Relaxed structures: amorphous Fe38Ni38P24

A learned potential made each cell by melting and quenching, and DFT then relaxed it at 0 K.

A cell of the glass, with its volume free (Fe38Ni38P24), relaxed in r2SCAN:
100
Lattice="10.4473 0 0 0 10.4473 0 0 0 10.4473" pbc="T T T"
Fe 0.379 5.097 0.063
Fe 1.756 8.943 0.165
Fe 1.008 0.874 0.338
Ni 3.234 2.238 0.278
P 8.451 4.717 0.312
Fe 5.182 4.222 0.458
Ni 5.659 1.655 0.591
Fe 2.829 5.127 0.811
Fe 4.426 9.904 0.793
Fe 6.13 7.836 0.984
Fe 8.797 7.042 1.069
Fe 7.847 9.48 1.177
Ni 9.228 0.997 1.333
Ni 7.657 2.988 1.449
Ni 3.485 7.789 1.548
Ni 10.181 9.155 1.483
Fe 1.08 7.012 1.637
Ni 0.25 2.904 1.69
P 4.768 6.041 1.723
Fe 7.007 5.668 2.089
P 2.042 1.718 2.288
Fe 9.487 5.021 2.283
Fe 2.042 9.918 2.279
Ni 3.444 3.42 2.435
P 1.28 4.715 2.386
P 5.618 2.923 2.479
Fe 4.197 1.06 2.661
Ni 6.023 9.749 2.792
P 8.887 2.23 3.189
Ni 3.021 5.778 3.183
Ni 9.836 7.562 3.307
Fe 7.42 7.866 3.255
P 3.932 9.282 3.256
Ni 8.758 10.178 3.436
Ni 6.762 1.478 3.624
Ni 5.255 4.816 3.632
Fe 5.084 7.291 3.608
Ni 0.342 1.282 3.713
Fe 2.092 7.885 3.706
Ni 7.556 3.906 3.788
P 0.324 9.441 3.826
Ni 0.663 5.734 4.216
P 8.747 5.814 4.203
Fe 1.874 3.282 4.316
Fe 4.538 2.735 4.673
Ni 9.806 3.678 4.772
Ni 2.093 10.343 4.844
Fe 4.642 0.329 4.99
Ni 7.147 9.904 5.128
Fe 6.789 5.91 5.322
Fe 8.684 8.042 5.43
Ni 3.88 8.501 5.385
Fe 8.615 1.625 5.457
P 6.129 8.082 5.489
Fe 2.769 6.147 5.574
Fe 0.78 7.906 5.735
P 4.664 4.877 5.772
P 6.381 1.302 5.896
P 2.887 1.689 5.91
Fe 10.126 10.162 5.922
Fe 6.648 3.535 5.969
P 0.984 4.689 6.116
Fe 0.62 2.073 6.275
Ni 9.447 5.754 6.332
Ni 2.961 3.815 6.638
Ni 4.756 2.048 7.113
P 2.714 7.86 7.086
Fe 3.09 10.202 7.064
Fe 4.831 6.904 7.206
Fe 5.552 9.699 7.231
Ni 8.892 3.284 7.313
Fe 7.31 7.179 7.361
Ni 8.209 9.617 7.453
P 7.445 4.921 7.58
P 9.65 7.84 7.561
P 9.417 1.106 7.676
Ni 1.157 6.327 7.835
Ni 5.285 4.516 7.936
Ni 7.185 1.372 7.959
Ni 0.645 3.923 8.117
Ni 1.079 8.971 8.063
Ni 2.447 2.012 8.273
Fe 9.223 5.66 8.813
Fe 2.995 4.488 9.029
Ni 3.727 8.626 8.972
Ni 4.459 0.61 9.064
P 5.851 7.918 9.055
P 2.358 0.026 9.187
P 4.796 2.766 9.188
Ni 7.142 3.436 9.395
Fe 8.125 8.135 9.467
Ni 6.509 9.99 9.625
Fe 9.69 10.065 9.599
Fe 9.557 2.496 9.713
Ni 6.88 5.914 9.762
Ni 4.437 6.428 9.848
P 2.229 6.787 9.831
Fe 10.439 7.557 9.796
P 1.351 3.081 9.985
P 7.66 1.297 10.267

A cell of the glass, with its volume free (Fe38Ni38P24), relaxed in r2SCAN:
100
Lattice="10.4513 0 0 0 10.4513 0 0 0 10.4513" pbc="T T T"
Fe 3.312 1.314 0.03
Ni 9.769 5.883 0.033
Ni 1.497 7.103 0.04
Ni 7.811 7.271 0.047
Fe 1.252 4.49 0.646
Fe 10.136 8.722 0.564
Ni 5.836 9.066 0.624
Fe 9.188 0.701 0.716
P 5.532 1.946 0.788
Ni 5.87 4.12 0.835
P 7.84 5.125 0.763
Ni 2.108 9.624 0.926
P 10.095 2.869 1.138
Fe 3.537 3.703 1.142
P 7.984 9.115 1.178
Fe 5.295 6.49 1.313
Ni 7.895 2.837 1.535
Ni 1.618 1.856 1.749
Fe 6.963 0.528 1.791
P 4.007 8.707 1.773
P 0.562 6.298 1.861
Fe 2.966 6.357 1.89
Ni 4.518 0.435 2.052
Fe 9.533 4.682 2.354
Fe 8.876 7.1 2.431
P 0.554 10.403 2.351
Ni 6.985 5.146 2.778
Fe 6.585 8.039 2.83
Ni 0.783 8.255 2.802
P 3.468 2.404 2.993
Ni 5.729 2.604 2.957
Fe 1.792 4.269 3.045
Ni 9.798 1.646 3.084
Fe 4.529 4.897 3.128
Ni 8.873 9.622 3.113
Fe 2.663 10.172 3.35
Fe 4.357 7.621 3.729
P 7.627 1.094 3.781
Ni 8.051 3.202 3.938
Fe 0.48 6.108 4.216
Fe 1.695 1.913 4.261
P 10.186 3.703 4.29
P 2.711 6.101 4.344
Ni 6.174 9.94 4.402
P 6.296 6.364 4.451
Ni 0.489 10.176 4.525
Ni 4.385 1.27 4.605
Fe 8.598 5.612 4.567
P 10 8.15 4.68
Ni 2.109 8.226 4.866
Fe 3.376 3.785 4.951
Ni 7.804 8.051 5.038
P 4.021 9.516 5.028
Ni 6.038 4.021 5.075
Fe 8.841 0.04 5.473
Ni 6.763 1.727 5.691
Fe 4.44 5.845 5.679
Ni 10.335 2.01 5.837
Fe 2.22 0.225 6.11
Fe 5.571 8.088 6.082
Fe 8.504 3.771 6.185
P 2.016 2.675 6.359
Fe 0.377 4.518 6.402
Ni 6.955 5.812 6.535
Ni 1.842 6.429 6.476
Fe 9.527 6.736 6.489
Fe 4.682 2.611 6.679
Ni 0.492 8.841 6.66
Ni 4.669 0.193 6.812
Fe 7.058 9.816 6.839
Fe 3.26 8.519 7.064
Ni 3.01 4.414 7.504
P 5.289 4.629 7.457
Ni 8.493 1.373 7.595
P 9.158 9.574 7.656
Ni 0.412 0.635 7.829
P 6.263 1.269 7.91
Ni 7.005 3.358 7.894
Fe 4.674 6.727 7.909
Fe 7.518 7.658 7.906
P 9.964 2.944 7.999
Ni 2.772 1.725 8.107
Fe 8.865 5.273 8.202
P 2.403 6.868 8.523
Fe 5.527 9.251 8.556
Ni 0.934 5.242 8.711
P 3.485 10.187 8.736
Fe 9.928 7.615 8.77
Ni 1.621 8.999 8.869
Fe 4.768 2.968 9.247
Fe 6.602 5.318 9.247
P 2.498 3.51 9.474
Ni 7.921 9.701 9.477
P 5.798 7.352 9.687
Ni 7.127 1.644 9.847
Fe 0.69 2.289 9.755
Ni 8.821 3.513 9.823
P 0.652 0.138 9.965
Fe 3.888 5.433 9.966
Ni 3.732 8.111 10.049

A cell of the glass, with its volume free (Fe38Ni38P24), relaxed in r2SCAN:
100
Lattice="10.4641 0 0 0 10.4641 0 0 0 10.4641" pbc="T T T"
Ni 6.068 0.685 0.14
Ni 10.204 0.488 0.248
Fe 5.871 6.462 0.158
P 7.036 2.676 0.504
P 8.572 6.885 0.467
Fe 5.29 4.032 0.578
Ni 1.286 6.308 0.663
P 2.969 7.679 0.774
Ni 0.655 2.89 1.079
Fe 3.147 2.985 1.242
Ni 1.093 8.81 1.214
Fe 9.645 5.09 1.382
Ni 8.955 9.082 1.493
Ni 1.849 0.75 1.715
Fe 8.099 1.177 1.72
Ni 3.498 5.567 1.692
P 4.298 0.14 1.844
P 1.343 4.716 2.09
Ni 7.291 4.117 2.178
Fe 4.715 8.102 2.218
Fe 6.541 9.718 2.155
P 10.291 1.225 2.299
P 5.624 5.697 2.325
Fe 5.846 1.8 2.418
Fe 7.454 7.111 2.411
Fe 10.105 7.211 2.523
Fe 2.195 7.274 3.064
Ni 3.441 1.728 3.345
Ni 9.631 3.162 3.26
Ni 2.875 9.687 3.319
P 8.679 5.268 3.449
Fe 0.415 9.535 3.44
Fe 4.961 3.828 3.515
P 8.359 9.101 3.638
Fe 2.602 4.099 3.83
Fe 0.352 5.413 4.027
Ni 4.373 6.325 4.042
Ni 9.016 0.763 4.05
Fe 7.346 2.672 4.131
Fe 1.15 1.484 4.153
Ni 6.707 5.409 4.283
Ni 6.671 0.209 4.46
Fe 6.482 7.945 4.456
P 4.236 8.52 4.605
P 5.182 1.863 4.685
P 0.536 7.599 4.772
Fe 8.76 7.122 4.925
Fe 2.278 5.996 5.323
Ni 3.939 0.15 5.411
P 9.653 2.453 5.352
Ni 8.814 4.452 5.537
Ni 0.976 3.668 5.616
Fe 2.255 8.562 5.723
Fe 10.007 9.694 5.749
P 1.863 0.208 5.843
Fe 3.577 3.085 5.805
P 4.705 5.095 5.835
Ni 6.254 3.623 6.141
Ni 5.711 9.199 6.316
P 7.644 10.421 6.425
Ni 6.69 6.219 6.532
Ni 4.283 7.167 6.461
Ni 5.727 1.291 6.726
Ni 0.452 1.505 6.795
Fe 8.078 2.133 6.96
P 9.048 6.085 7
Fe 8.019 8.31 7.073
Ni 0.746 5.523 7.278
Fe 10.418 7.892 7.316
Ni 2.986 1.209 7.534
Ni 3.182 5.061 7.542
P 2.232 7.193 7.514
P 1.91 3.199 7.559
Ni 10.091 3.469 7.865
Fe 7.827 4.324 7.916
Fe 3.613 9.29 7.916
Fe 1.127 9.917 7.921
Ni 9.228 0.038 8.071
Fe 5.777 7.85 8.317
Ni 6.708 10.186 8.432
Fe 5.561 5.14 8.495
P 4.852 0.866 8.679
Ni 6.233 2.716 8.834
Fe 7.777 6.706 8.799
Fe 3.823 3.014 9.02
Ni 3.772 6.983 9.167
Ni 1.272 1.81 9.274
Ni 8.588 2.083 9.438
Fe 10.046 5.993 9.388
Ni 1.607 8.048 9.411
Ni 1.534 4.3 9.479
Fe 9.671 8.505 9.594
P 9.876 3.724 9.992
P 3.576 4.991 9.975
P 1.681 10.205 10.065
P 8.198 10.412 10.122
Ni 7.711 4.658 10.239
Fe 4.662 9.056 10.337
Fe 3.466 0.959 10.361
Fe 6.993 8.54 10.437

A cell of the glass, with its volume free (Fe38Ni38P24), relaxed in r2SCAN:
100
Lattice="10.4446 0 0 0 10.4446 0 0 0 10.4446" pbc="T T T"
P 10.273 8.756 0.081
Ni 0.29 6.584 0.273
Ni 3.737 2.572 0.377
Ni 4.239 5.517 0.399
Fe 1.125 1.928 0.545
Fe 1.993 4.519 0.691
Fe 2.6 7.432 0.707
Ni 1.543 9.771 0.882
Ni 9.986 3.916 1.005
Ni 4.017 9.812 1.092
P 7.642 1.23 1.221
Fe 6.605 9.434 1.228
Fe 7.613 3.673 1.317
Ni 9.475 10.397 1.316
Fe 8.545 7.931 1.41
Fe 6.374 6.31 1.529
Ni 5.499 1.283 1.718
P 9.279 5.803 1.76
Ni 5.241 3.811 2.037
Fe 3.016 1.116 2.211
Fe 4.511 7.777 2.205
P 0.765 0.748 2.534
P 3.177 3.37 2.527
Fe 0.121 8.342 2.665
Ni 1.024 3.102 2.777
Ni 0.803 5.673 2.757
Fe 3.687 5.579 2.891
P 2.245 7.288 2.944
Fe 9.251 1.845 2.997
P 6.936 8.225 3.131
Fe 2.316 9.5 3.244
P 6.749 4.751 3.349
Ni 5.131 9.892 3.289
Fe 7.628 0.047 3.385
Ni 8.896 4.211 3.406
Fe 6.907 2.383 3.518
Fe 8.755 6.698 3.75
Ni 4.43 2.072 3.99
Ni 5.788 6.594 3.961
Fe 0.088 10.17 4.43
Ni 1.879 1.414 4.455
Ni 2.592 3.889 4.602
Ni 3.664 7.866 4.598
P 10.306 5.224 4.703
P 3.738 0.022 4.751
Fe 8.74 8.771 4.806
Ni 5.184 4.392 4.888
Fe 0.823 7.592 4.955
Ni 10.331 2.981 5.057
P 3.453 5.773 5.243
Ni 6.218 8.724 5.154
Ni 6.092 0.723 5.427
Fe 8.798 0.943 5.428
Ni 7.346 5.419 5.459
Ni 7.531 2.942 5.841
Ni 2.077 9.515 5.806
P 5.314 2.644 6.083
Ni 1.311 5.195 6.326
Fe 9.402 6.491 6.309
Ni 3.427 1.504 6.357
P 1.653 2.907 6.365
Fe 5.303 6.616 6.374
P 7.535 7.61 6.446
Ni 4.363 9.27 6.609
Fe 0.785 0.851 6.731
Fe 10.204 9.122 6.791
Fe 2.865 7.205 6.928
Fe 3.577 4.27 7.034
P 8.537 4.481 7.03
Ni 7.727 9.77 6.961
Ni 9.827 2.787 7.529
P 0.691 7.041 7.464
P 5.783 0.114 7.594
Fe 5.973 4.05 7.753
P 9.208 0.634 7.898
Ni 7.273 1.653 8.018
Fe 7.286 6.09 8.058
Ni 2.778 10.316 8.128
Ni 6.083 8.397 8.175
Fe 4.627 1.998 8.395
Fe 2.093 2.439 8.595
Fe 10.101 5.326 8.565
Fe 4.692 6.17 8.594
Fe 9.194 7.844 8.721
P 3.67 8.326 8.686
Fe 2.136 5.737 8.903
Ni 1.45 8.332 9.018
Ni 8.12 3.835 9.093
Fe 0.539 0.304 9.227
P 3.7 4.036 9.254
P 0.188 3.37 9.498
Fe 8.027 9.962 9.671
Fe 5.465 0.199 9.854
P 6.353 4.92 10.021
P 7.131 7.794 9.995
P 2.873 0.666 10.115
Ni 9.034 1.831 10.051
Fe 6.19 2.628 10.143
Ni 8.305 5.935 10.305
Ni 4.981 7.946 10.327
